Relaxed structures: P3121 BeF2(10-10) on R-3c AlF3(11-20)

3 cells of BeF2(10-10) on 2 of AlF3(11-20), with [0001] along [1-10-1]; the film is strained by +2.1% and −3.9% in the plane and +0.8% along its normal. The learned potential PET-MAD placed the film on the substrate, for up to three pairs of terminations. DFT then relaxed up to 6 Å on each side of the interface, with the rest of the substrate held and the rest of the film rigid, and the same atoms of each slab alone.

The interface (32 Al, 45 Be and 186 F atoms), relaxed in r2SCAN+rVV10:
263
Lattice="4.9969 0 0 0.7909 13.8284 0 0 0 53.76" pbc="T T F"
F 3.229 2.94 7.062
F 3.625 9.854 7.062
F 1.612 0.502 7.24
F 2.008 7.416 7.24
F 2.826 5.192 8.101
F 3.221 12.106 8.101
Al 2.729 3.441 8.541
Al 3.124 10.355 8.541
Al 2.449 0.018 8.577
Al 2.845 6.933 8.577
F 2.645 1.727 9.183
F 3.041 8.642 9.183
F 1.181 3.756 9.359
F 4.425 6.61 9.362
F 1.576 10.67 9.359
F 4.821 13.524 9.362
F 3.766 3.814 9.919
F 4.161 10.729 9.919
F 1.857 6.534 9.982
F 2.252 13.448 9.982
F 0.115 1.722 10.422
F 0.51 8.636 10.422
Al 4.974 0.002 10.891
Al 0.222 3.446 10.882
Al 5.37 6.916 10.891
Al 0.617 10.36 10.882
F 5.286 5.179 11.356
F 5.681 12.094 11.356
F 3.484 0.338 11.823
F 1.708 3.12 11.824
F 3.88 7.252 11.823
F 2.103 10.034 11.824
F 4.191 3.111 12.332
F 4.587 10.025 12.332
F 0.991 0.34 12.352
F 1.387 7.254 12.352
F 2.795 5.186 12.808
F 3.191 12.1 12.808
Al 2.498 0 13.293
Al 2.696 3.457 13.293
Al 2.894 6.914 13.293
Al 3.092 10.371 13.293
F 2.597 1.729 13.777
F 2.993 8.643 13.777
F 1.214 3.806 14.249
F 4.376 6.565 14.249
F 1.61 10.721 14.249
F 4.771 13.479 14.249
F 3.713 3.806 14.734
F 1.877 6.565 14.734
F 4.108 10.721 14.734
F 2.273 13.479 14.734
F 0.099 1.729 15.206
F 0.494 8.643 15.206
Al 0 0 15.691
Al 0.198 3.457 15.691
Al 0.395 6.914 15.691
Al 0.593 10.371 15.691
F 0.297 5.186 16.175
F 0.692 12.1 16.175
F 3.515 0.349 16.647
F 1.679 3.108 16.647
F 3.911 7.263 16.647
F 2.075 10.022 16.647
F 1.017 0.349 17.131
F 4.178 3.108 17.131
F 1.412 7.263 17.131
F 4.573 10.022 17.131
F 2.795 5.186 17.604
F 3.191 12.1 17.604
Al 2.498 0 18.088
Al 2.696 3.457 18.088
Al 2.894 6.914 18.088
Al 3.092 10.371 18.088
F 2.597 1.729 18.573
F 2.993 8.643 18.573
F 1.214 3.806 19.045
F 4.376 6.565 19.045
F 1.61 10.721 19.045
F 4.771 13.479 19.045
F 3.713 3.806 19.529
F 1.877 6.565 19.529
F 4.108 10.721 19.529
F 2.273 13.479 19.529
F 0.099 1.728 20.001
F 0.494 8.643 20.001
Al 0 0 20.486
Al 0.198 3.457 20.486
Al 0.395 6.914 20.486
Al 0.593 10.371 20.486
F 0.304 5.184 20.967
F 5.683 12.105 20.977
F 3.485 0.367 21.389
F 2.088 10.032 21.445
F 1.666 3.127 21.499
F 3.888 7.236 21.462
F 0.989 0.358 21.945
F 4.177 3.109 21.917
F 1.383 7.268 21.945
F 4.581 10.013 21.932
F 3.193 12.104 22.375
F 2.764 5.179 22.481
Al 3.287 13.823 22.833
Al 2.744 3.444 22.927
Al 2.828 6.926 22.929
Al 3.122 10.375 22.91
F 2.631 1.701 23.343
F 2.982 8.651 23.387
F 4.836 13.49 23.699
F 1.631 10.736 23.813
F 4.299 6.547 23.851
F 1.356 3.795 24.003
F 3.865 3.618 24.332
F 4.176 10.781 24.338
F 2.347 13.48 24.329
F 1.743 6.63 24.397
F 5.356 8.662 24.889
F 0.491 1.681 25.038
Al 5.763 13.805 25.129
Al 5.205 6.946 25.326
Al 0.7 10.382 25.318
Al 0.329 3.458 25.416
F 0.935 12.165 25.747
F 5.115 5.191 25.791
F 3.551 7.397 26.091
F 3.752 0.311 26.231
F 2.039 9.908 26.227
F 1.802 3.44 26.533
F 4.267 2.934 26.738
F 4.574 10.442 26.812
F 0.537 7.163 27.1
Be 2.946 3.01 27.525
Be 3.945 7.349 27.569
Be 3.971 11.435 27.709
F 2.435 1.724 28.221
F 2.942 6.328 28.205
F 2.622 11.306 28.314
F 4.787 12.473 28.411
F 3.493 3.892 28.747
F 4.089 8.455 28.67
F 1.02 4.643 28.975
F 1.387 9.32 29.245
F 1.808 13.742 29.211
Be 1.913 5.903 29.3
Be 1.508 1.375 29.394
F 0.276 2.295 29.444
Be 4.841 3.778 29.53
Be 2.084 10.618 29.604
F 0.817 6.933 29.676
Be 5.278 8.348 29.68
Be 5.613 12.891 29.674
F 1.087 11.562 30.293
F 3.282 10.445 30.537
F 2.756 5.819 30.603
F 2.256 1.504 30.745
F 4.826 13.624 30.751
F 4.573 4.158 31.015
F 4.842 8.646 31.137
Be 2.994 0.502 31.65
Be 3.409 4.947 31.675
Be 3.715 9.528 31.7
F 2.321 3.971 32.182
F 2.545 8.63 32.166
F 2.792 13.248 32.168
F 3.715 1.223 32.822
F 3.979 5.833 32.822
F 4.242 10.442 32.822
F 1.086 2.026 33.275
F 1.35 6.635 33.275
F 1.613 11.244 33.275
Be 1.701 3.431 33.478
Be 1.965 8.04 33.478
Be 2.229 12.65 33.478
Be 4.895 1.19 33.83
Be 5.158 5.8 33.83
Be 5.422 10.409 33.83
F 0.574 4.335 34.008
F 0.838 8.944 34.008
F 1.102 13.553 34.008
F 2.821 3.461 34.543
F 3.085 8.07 34.543
F 3.348 12.68 34.543
F 4.47 1.722 35.211
F 4.733 6.332 35.211
F 4.997 10.941 35.211
Be 3.316 2.611 35.722
Be 3.58 7.22 35.722
Be 3.843 11.829 35.722
F 2.164 1.685 36.196
F 2.428 6.295 36.196
F 2.691 10.904 36.196
F 3.847 3.528 36.85
F 4.111 8.137 36.85
F 4.374 12.747 36.85
F 1.218 4.33 37.303
F 1.482 8.94 37.303
F 1.745 13.549 37.303
Be 1.569 1.126 37.506
Be 1.833 5.735 37.506
Be 2.097 10.345 37.506
Be 5.027 3.495 37.858
Be 5.29 8.105 37.858
Be 5.554 12.714 37.858
F 0.443 2.03 38.035
F 0.706 6.639 38.035
F 0.97 11.249 38.035
F 2.689 1.156 38.571
F 2.953 5.766 38.571
F 3.216 10.375 38.571
F 4.601 4.027 39.239
F 4.865 8.636 39.239
F 5.129 13.246 39.239
Be 3.184 0.306 39.749
Be 3.448 4.915 39.749
Be 3.712 9.525 39.749
F 2.296 3.99 40.224
F 2.559 8.599 40.224
F 2.823 13.209 40.224
F 3.715 1.223 40.877
F 3.979 5.833 40.877
F 4.242 10.442 40.877
F 1.086 2.026 41.33
F 1.35 6.635 41.33
F 1.613 11.244 41.33
Be 1.715 3.429 41.537
Be 1.979 8.039 41.537
Be 2.242 12.648 41.537
Be 4.892 1.186 41.879
Be 5.156 5.795 41.879
Be 5.42 10.405 41.879
F 0.585 4.332 42.068
F 0.848 8.941 42.068
F 1.112 13.551 42.068
F 2.841 3.483 42.603
F 3.104 8.092 42.603
F 3.368 12.702 42.603
F 4.412 1.679 43.252
F 4.676 6.289 43.252
F 4.94 10.898 43.252
Be 3.346 2.643 43.794
Be 3.609 7.252 43.794
Be 3.873 11.862 43.794
F 2.14 1.966 44.438
F 2.404 6.576 44.438
F 2.667 11.185 44.438
F 4.037 3.547 44.866
F 4.3 8.156 44.866
F 4.564 12.766 44.866
F 0.491 0.605 45.675
F 0.755 5.214 45.675
F 1.018 9.824 45.675
Be 5.145 3.889 45.796
Be 5.409 8.499 45.796
Be 5.672 13.108 45.796
Be 1.738 1.552 45.92
Be 2.001 6.162 45.92
Be 2.265 10.771 45.92
F 0.96 2.856 46.487
F 1.224 7.465 46.487
F 1.487 12.074 46.487
F 2.839 0.983 46.667
F 3.102 5.592 46.667
F 3.366 10.202 46.667

The strained slab of P3121 BeF2(10-10) alone (45 Be and 90 F atoms), relaxed in r2SCAN+rVV10:
135
Lattice="4.9969 0 0 0.7909 13.8284 0 0 0 33.6" pbc="T T F"
F 4.524 2.01 6.96
F 4.824 6.483 7.059
F 5.125 10.884 7.191
Be 3.542 2.478 7.838
Be 3.822 7.023 7.873
Be 4.117 11.542 7.907
F 2.273 1.738 8.194
F 2.513 6.345 8.196
F 2.761 10.96 8.204
F 4.406 12.804 8.73
F 3.81 3.661 8.779
F 4.091 8.224 8.79
F 1.23 4.377 9.255
F 1.491 8.988 9.281
F 1.783 13.599 9.253
Be 1.554 1.194 9.445
Be 1.819 5.788 9.454
Be 2.077 10.397 9.467
Be 5.013 3.587 9.768
Be 5.286 8.18 9.791
Be 5.571 12.799 9.77
F 0.363 2.087 9.861
F 0.655 6.689 9.921
F 0.939 11.316 9.964
F 2.574 1.242 10.615
F 2.876 5.813 10.595
F 3.158 10.419 10.589
F 5.1 13.343 11.131
F 4.59 4.08 11.167
F 4.853 8.682 11.183
Be 3.146 0.343 11.725
Be 3.426 4.933 11.73
Be 3.691 9.54 11.733
F 2.302 3.983 12.22
F 2.561 8.597 12.22
F 2.827 13.204 12.218
F 3.716 1.214 12.87
F 3.98 5.824 12.87
F 4.243 10.433 12.87
F 1.087 2.017 13.323
F 1.351 6.626 13.323
F 1.615 11.236 13.323
Be 1.702 3.422 13.526
Be 1.966 8.031 13.526
Be 2.23 12.641 13.526
Be 4.896 1.182 13.878
Be 5.16 5.791 13.878
Be 5.423 10.401 13.878
F 0.576 4.326 14.056
F 0.839 8.935 14.056
F 1.103 13.545 14.056
F 2.822 3.452 14.591
F 3.086 8.062 14.591
F 3.349 12.671 14.591
F 4.471 1.713 15.259
F 4.734 6.323 15.259
F 4.998 10.932 15.259
Be 3.317 2.602 15.77
Be 3.581 7.211 15.77
Be 3.845 11.821 15.77
F 2.165 1.676 16.244
F 2.429 6.286 16.244
F 2.692 10.895 16.244
F 3.848 3.519 16.898
F 4.112 8.129 16.898
F 4.375 12.738 16.898
F 1.219 4.321 17.351
F 1.483 8.931 17.351
F 1.747 13.54 17.351
Be 1.571 1.117 17.554
Be 1.834 5.727 17.554
Be 2.098 10.336 17.554
Be 5.028 3.486 17.906
Be 5.291 8.096 17.906
Be 5.555 12.705 17.906
F 0.444 2.021 18.083
F 0.707 6.631 18.083
F 0.971 11.24 18.083
F 2.69 1.147 18.619
F 2.954 5.757 18.619
F 3.217 10.366 18.619
F 4.603 4.018 19.287
F 4.866 8.627 19.287
F 5.13 13.237 19.287
Be 3.185 0.297 19.798
Be 3.449 4.906 19.798
Be 3.713 9.516 19.798
F 2.297 3.981 20.272
F 2.56 8.591 20.272
F 2.824 13.2 20.272
F 3.716 1.214 20.925
F 3.98 5.824 20.925
F 4.243 10.433 20.925
F 1.087 2.017 21.378
F 1.351 6.626 21.378
F 1.615 11.236 21.378
Be 1.716 3.421 21.585
Be 1.98 8.03 21.585
Be 2.243 12.639 21.585
Be 4.893 1.177 21.927
Be 5.157 5.787 21.927
Be 5.421 10.396 21.927
F 0.586 4.323 22.116
F 0.849 8.933 22.116
F 1.113 13.542 22.116
F 2.842 3.474 22.651
F 3.105 8.083 22.651
F 3.369 12.693 22.651
F 4.414 1.671 23.3
F 4.677 6.28 23.3
F 4.941 10.889 23.3
Be 3.347 2.634 23.843
Be 3.61 7.244 23.843
Be 3.874 11.853 23.843
F 2.141 1.957 24.486
F 2.405 6.567 24.486
F 2.668 11.176 24.486
F 4.038 3.538 24.914
F 4.301 8.148 24.914
F 4.565 12.757 24.914
F 0.492 0.596 25.723
F 0.756 5.206 25.723
F 1.02 9.815 25.723
Be 5.146 3.88 25.844
Be 5.41 8.49 25.844
Be 5.674 13.099 25.844
Be 1.739 1.544 25.968
Be 2.002 6.153 25.968
Be 2.266 10.762 25.968
F 0.961 2.847 26.535
F 1.225 7.456 26.535
F 1.488 12.066 26.535
F 2.84 0.974 26.715
F 3.103 5.584 26.715
F 3.367 10.193 26.715

The interface (32 Al, 45 Be and 186 F atoms), relaxed in r2SCAN+rVV10:
263
Lattice="4.9969 0 0 0.7909 13.8284 0 0 0 53.76" pbc="T T F"
F 3.229 2.94 6.918
F 3.625 9.854 6.918
F 1.612 0.502 7.096
F 2.008 7.416 7.096
F 2.826 5.192 7.956
F 3.221 12.106 7.956
Al 2.449 0.018 8.432
Al 2.729 3.441 8.396
Al 2.845 6.933 8.432
Al 3.124 10.355 8.396
F 2.645 1.727 9.039
F 3.041 8.642 9.039
F 1.181 3.756 9.215
F 4.425 6.61 9.218
F 1.576 10.67 9.215
F 4.821 13.524 9.218
F 3.766 3.814 9.775
F 1.857 6.534 9.838
F 4.161 10.729 9.775
F 2.252 13.448 9.838
F 0.115 1.722 10.278
F 0.51 8.636 10.278
Al 4.974 0.002 10.747
Al 0.222 3.446 10.738
Al 5.37 6.916 10.747
Al 0.617 10.36 10.738
F 5.286 5.179 11.211
F 5.681 12.094 11.211
F 3.484 0.338 11.679
F 1.708 3.12 11.679
F 3.88 7.252 11.679
F 2.103 10.034 11.679
F 0.991 0.34 12.208
F 4.191 3.111 12.188
F 1.387 7.254 12.208
F 4.587 10.025 12.188
F 2.795 5.186 12.664
F 3.191 12.1 12.664
Al 2.498 0 13.148
Al 2.696 3.457 13.148
Al 2.894 6.914 13.148
Al 3.092 10.371 13.148
F 2.597 1.729 13.633
F 2.993 8.643 13.633
F 1.214 3.806 14.105
F 4.376 6.565 14.105
F 1.61 10.721 14.105
F 4.771 13.479 14.105
F 3.713 3.806 14.589
F 1.877 6.565 14.589
F 4.108 10.721 14.589
F 2.273 13.479 14.589
F 0.099 1.729 15.062
F 0.494 8.643 15.062
Al 0 0 15.546
Al 0.198 3.457 15.546
Al 0.395 6.914 15.546
Al 0.593 10.371 15.546
F 0.297 5.186 16.03
F 0.692 12.1 16.03
F 3.515 0.349 16.503
F 1.679 3.108 16.503
F 3.911 7.263 16.503
F 2.075 10.022 16.503
F 1.017 0.349 16.987
F 4.178 3.108 16.987
F 1.412 7.263 16.987
F 4.573 10.022 16.987
F 2.795 5.186 17.459
F 3.191 12.1 17.459
Al 2.498 0 17.944
Al 2.696 3.457 17.944
Al 2.894 6.914 17.944
Al 3.092 10.371 17.944
F 2.597 1.729 18.428
F 2.993 8.643 18.428
F 1.214 3.806 18.9
F 4.376 6.565 18.9
F 1.61 10.721 18.9
F 4.771 13.479 18.9
F 3.713 3.806 19.385
F 1.877 6.565 19.385
F 4.108 10.721 19.385
F 2.273 13.479 19.385
F 0.099 1.728 19.857
F 0.494 8.643 19.857
Al 0 0 20.341
Al 0.198 3.457 20.341
Al 0.395 6.914 20.341
Al 0.593 10.371 20.341
F 0.31 5.18 20.837
F 5.682 12.101 20.826
F 1.717 3.088 21.206
F 3.916 7.247 21.321
F 2.108 10.049 21.305
F 3.535 0.333 21.373
F 1.015 0.344 21.778
F 4.196 3.104 21.783
F 1.409 7.258 21.795
F 4.597 10.027 21.795
F 2.801 5.189 22.209
F 3.211 12.119 22.399
Al 2.672 3.469 22.652
Al 2.442 0.029 22.813
Al 2.876 6.907 22.769
Al 3.159 10.357 22.801
F 2.557 1.783 23.177
F 3.004 8.616 23.242
F 1.088 3.825 23.474
F 1.651 10.701 23.644
F 4.341 6.564 23.756
F 4.627 13.527 23.884
F 3.596 3.817 24.142
F 1.848 6.441 24.225
F 2.111 13.78 24.247
F 4.26 10.627 24.252
F 0.686 8.561 24.727
Al 5.167 3.466 24.907
F 4.558 1.785 25.003
Al 5.374 6.866 25.204
Al 0.817 10.313 25.188
Al 5.641 13.809 25.334
F 4.957 5.087 25.617
F 0.951 12.084 25.58
F 1.481 3.094 25.877
F 2.394 9.957 25.898
F 4.042 7.598 26.153
F 4.214 13.553 26.446
F 0.8 0.542 26.75
F 1.298 6.735 26.764
F 5.391 10.106 26.927
F 2.835 2.005 27.644
Be 2.009 10.197 27.593
F 3.03 11.468 27.55
Be 3.72 7.826 27.66
Be 3.849 12.718 27.768
Be 1.592 1.042 27.955
F 1.793 4.426 27.962
Be 1.879 6 28.008
F 3.361 6.32 28.004
F 2.566 8.761 27.973
Be 2.844 3.406 28.096
F 5.145 12.537 28.571
F 4.809 8.161 28.697
F 2.969 13.674 28.659
F 0.784 1.935 28.944
F 4.038 3.737 28.921
F 1.506 10.569 29.168
F 1.286 6.326 29.373
Be 5.561 11.605 29.743
Be 4.798 2.701 29.85
Be 5.204 7.303 29.903
F 4.301 10.889 30.334
F 3.762 1.691 30.37
F 4.05 6.407 30.437
F 0.54 3.497 30.94
F 1.132 12.563 30.884
F 0.798 8.187 31.01
F 2.888 4.293 31.448
F 3.186 8.857 31.461
F 3.429 13.47 31.491
Be 3.765 10.288 31.639
Be 3.208 1.05 31.681
Be 3.472 5.732 31.681
Be 1.695 3.457 32
Be 1.969 8.075 32.007
Be 2.217 12.609 31.988
F 2.075 1.981 32.166
F 2.313 6.583 32.206
F 2.63 11.155 32.225
F 4.347 1.102 32.715
F 4.611 5.711 32.715
F 4.874 10.321 32.715
F 1.262 3.973 33.383
F 1.526 8.582 33.383
F 1.79 13.191 33.383
Be 4.842 0.251 33.894
Be 5.106 4.861 33.894
Be 5.37 9.47 33.894
F 3.954 3.936 34.368
F 4.217 8.545 34.368
F 4.481 13.155 34.368
F 0.376 1.169 35.022
F 0.64 5.778 35.022
F 0.903 10.388 35.022
F 2.744 1.971 35.474
F 3.008 6.581 35.474
F 3.272 11.19 35.474
Be 3.359 3.376 35.677
Be 3.623 7.986 35.677
Be 3.887 12.595 35.677
Be 1.556 1.136 36.03
Be 1.819 5.746 36.03
Be 2.083 10.355 36.03
F 2.232 4.28 36.207
F 2.496 8.89 36.207
F 2.76 13.499 36.207
F 4.479 3.407 36.742
F 4.743 8.016 36.742
F 5.006 12.626 36.742
F 1.131 1.668 37.41
F 1.394 6.277 37.41
F 1.658 10.887 37.41
Be 4.974 2.556 37.921
Be 5.238 7.166 37.921
Be 5.501 11.775 37.921
F 3.822 1.631 38.395
F 4.085 6.24 38.395
F 4.349 10.85 38.395
F 0.508 3.474 39.049
F 0.771 8.083 39.049
F 1.035 12.693 39.049
F 2.876 4.276 39.502
F 3.14 8.885 39.502
F 3.403 13.495 39.502
Be 3.227 1.072 39.705
Be 3.491 5.681 39.705
Be 3.755 10.29 39.705
Be 1.688 3.441 40.057
Be 1.951 8.05 40.057
Be 2.215 12.66 40.057
F 2.1 1.975 40.234
F 2.364 6.585 40.234
F 2.628 11.194 40.234
F 4.347 1.102 40.77
F 4.611 5.711 40.77
F 4.874 10.321 40.77
F 1.282 3.988 41.441
F 1.546 8.598 41.441
F 1.81 13.207 41.441
Be 4.874 0.283 41.957
Be 5.138 4.893 41.957
Be 5.401 9.502 41.957
F 4.023 3.972 42.516
F 4.287 8.582 42.516
F 4.55 13.191 42.516
F 0.418 1.257 43.036
F 0.682 5.867 43.036
F 0.946 10.476 43.036
F 2.793 1.984 43.552
F 3.056 6.594 43.552
F 3.32 11.203 43.552
Be 3.355 3.409 43.783
Be 3.619 8.018 43.783
Be 3.882 12.628 43.783
Be 1.578 1.175 44.066
Be 1.842 5.785 44.066
Be 2.105 10.395 44.066
F 2.195 4.306 44.223
F 2.458 8.915 44.223
F 2.722 13.524 44.223
F 4.394 3.39 44.935
F 4.658 8 44.935
F 4.921 12.609 44.935
F 1.104 1.697 45.44
F 1.368 6.307 45.44
F 1.632 10.916 45.44
Be 4.771 2.258 45.878
Be 5.035 6.867 45.878
Be 5.298 11.477 45.878
F 3.896 1.671 46.799
F 4.16 6.28 46.799
F 4.423 10.89 46.799

The strained slab of P3121 BeF2(10-10) alone (45 Be and 90 F atoms), relaxed in r2SCAN+rVV10:
135
Lattice="4.9969 0 0 0.7909 13.8284 0 0 0 33.6" pbc="T T F"
F 0.467 1.092 6.852
F 2.448 7.158 6.876
F 5.578 11.913 6.973
F 2.505 2.763 7.067
F 5.231 5.633 7.112
F 2.856 0.29 7.206
F 3.134 11.699 7.168
Be 1.738 1.367 7.462
Be 1.523 6.075 7.541
Be 4.272 12.735 7.482
F 1.906 9.565 7.574
Be 1.785 11.181 7.646
Be 3.236 3.752 7.867
Be 2.509 8.231 7.971
F 2.502 5.024 8.179
F 4.442 3.396 8.646
F 1.269 7.297 8.841
F 3.828 8.238 8.813
F 4.558 12.835 9.004
F 1.395 1.764 9.078
F 1.626 11.386 9.182
Be 0.167 2.463 9.695
Be 4.931 7.534 9.721
Be 5.382 11.948 9.91
F 4.054 1.534 10.261
F 4.27 6.241 10.252
F 4.452 10.769 10.311
F 0.6 3.46 10.849
F 0.603 8.255 10.951
F 0.932 12.768 11.087
F 2.91 4.325 11.367
F 3.05 8.944 11.361
F 3.372 13.534 11.372
Be 3.306 1.069 11.531
Be 3.549 5.716 11.54
Be 3.762 10.306 11.596
Be 1.722 3.467 11.919
F 2.354 6.648 11.906
Be 1.863 8.109 11.897
Be 2.208 12.705 11.95
F 2.194 2.022 12.032
F 2.644 11.239 12.07
F 4.343 1.088 12.673
F 4.606 5.698 12.673
F 4.87 10.307 12.673
F 1.258 3.959 13.341
F 1.522 8.568 13.341
F 1.785 13.178 13.341
Be 4.838 0.238 13.852
Be 5.101 4.847 13.852
Be 5.365 9.457 13.852
F 3.949 3.922 14.326
F 4.213 8.531 14.326
F 4.476 13.141 14.326
F 0.372 1.155 14.979
F 0.635 5.765 14.979
F 0.899 10.374 14.979
F 2.74 1.957 15.432
F 3.003 6.567 15.432
F 3.267 11.176 15.432
Be 3.355 3.363 15.635
Be 3.618 7.972 15.635
Be 3.882 12.582 15.635
Be 1.551 1.123 15.988
Be 1.815 5.732 15.988
Be 2.079 10.341 15.988
F 2.228 4.266 16.165
F 2.491 8.876 16.165
F 2.755 13.485 16.165
F 4.474 3.393 16.7
F 4.738 8.002 16.7
F 5.002 12.612 16.7
F 1.126 1.654 17.368
F 1.39 6.263 17.368
F 1.653 10.873 17.368
Be 4.97 2.542 17.879
Be 5.233 7.152 17.879
Be 5.497 11.761 17.879
F 3.817 1.617 18.353
F 4.081 6.227 18.353
F 4.345 10.836 18.353
F 0.503 3.46 19.007
F 0.767 8.069 19.007
F 1.031 12.679 19.007
F 2.872 4.262 19.46
F 3.135 8.872 19.46
F 3.399 13.481 19.46
Be 3.223 1.058 19.663
Be 3.486 5.667 19.663
Be 3.75 10.277 19.663
Be 1.683 3.427 20.015
Be 1.947 8.037 20.015
Be 2.21 12.646 20.015
F 2.096 1.962 20.192
F 2.36 6.571 20.192
F 2.623 11.181 20.192
F 4.343 1.088 20.728
F 4.606 5.698 20.728
F 4.87 10.307 20.728
F 1.278 3.975 21.399
F 1.542 8.584 21.399
F 1.805 13.194 21.399
Be 4.87 0.269 21.915
Be 5.133 4.879 21.915
Be 5.397 9.488 21.915
F 4.018 3.958 22.474
F 4.282 8.568 22.474
F 4.546 13.177 22.474
F 0.414 1.243 22.994
F 0.678 5.853 22.994
F 0.941 10.462 22.994
F 2.788 1.971 23.51
F 3.052 6.58 23.51
F 3.315 11.19 23.51
Be 3.351 3.395 23.741
Be 3.614 8.005 23.741
Be 3.878 12.614 23.741
Be 1.573 1.162 24.024
Be 1.837 5.771 24.024
Be 2.101 10.381 24.024
F 2.19 4.292 24.181
F 2.454 8.901 24.181
F 2.718 13.511 24.181
F 4.39 3.377 24.893
F 4.653 7.986 24.893
F 4.917 12.596 24.893
F 1.1 1.684 25.397
F 1.363 6.293 25.397
F 1.627 10.903 25.397
Be 4.766 2.244 25.836
Be 5.03 6.854 25.836
Be 5.294 11.463 25.836
F 3.892 1.657 26.757
F 4.155 6.266 26.757
F 4.419 10.876 26.757
